Ca2Co3As4 (P4mm)

Ca2Co3As4 was modelled from Ca2Ni3As4 (P4mm; itself a constructed crystal) by replacing Ni by Co.

We optimised the atoms and lattice with plane-wave PBEsol in VASP, keeping the symmetry. We then ran r2SCAN (GPAW) on the result. For comparison we relaxed it with the machine-learned potential MACE-MPA-0.

Computing times, on virtual CPUs of a shared Intel Xeon server
Method | k-points | One run
PBEsol (VASP) | 7×7×3 | not given
r2SCAN (GPAW) | 7×7×3 | 2.9 min on 8 CPUs
MACE-MPA-0 | n/a | under 1 s on 1 CPU
PBEsol+DMFT (w2dynamics) | 10×10×4 | not given
One run is the wall time to compute the 9-atom cell from scratch, at fixed geometry with those k-points, plus any analysis of its bands, orbitals and charges, which differs between methods. DMFT's k-points and times are for primitive cells, which can have fewer atoms, and one run covers its bands and all the iterations of its loop.

Bulk Ca2Co3As4 was computed with parallel spins. At its relaxed geometry under PBEsol, the lower of two antiparallel starts ends within 15 meV per magnetic atom, so the true order is left open.

The crystal is tetragonal (P4mm). Its primitive cell in JSON:
{"lattice_angstrom": [[3.9762, 0.0, 0.0], [0.0, 3.9762, 0.0], [0.0, 0.0, 9.544]], "species": ["Ca", "Ca", "Co", "Co", "Co", "As", "As", "As", "As"], "fractional": [[0.0, 0.0, 0.007], [0.5, 0.5, 0.4939], [0.0, 0.0, 0.3662], [0.5, 0.0, 0.7443], [0.0, 0.5, 0.7443], [0.0, 0.0, 0.6094], [0.5, 0.5, 0.8695], [0.5, 0.0, 0.2433], [0.0, 0.5, 0.2433]]}

Property | Method and value
Formation energy (eV/atom) | PBEsol gives −0.658, MACE-MPA-0 gives −0.605
Spin moment per atom (μB) | PBEsol gives 0.07, r2SCAN gives 0.09
Volume per atom (Å³) | PBEsol gives 16.77, MACE-MPA-0 gives 17.55
Bulk modulus (GPa) | MACE-MPA-0 gives 78

It has no band gap in PBEsol, and the states at the Fermi level are mainly Co d. The hybrid HSE06 in the program VASP has no result, as it failed a test of convergence. Dynamical mean-field theory (PBEsol+DMFT in w2dynamics; U = 7.3 eV and J = 0.88 eV on Co d; a static U of 2 eV on As p) describes the paramagnet at 600 K. Such results depend on U and J, and some true Mott insulators stay metals. The paramagnet is a Fermi liquid. It has a mass enhancement of 1.5 and no large unscreened d moment.

At 0 K, MACE-MPA-0 finds no imaginary vibration in a supercell of 36 atoms.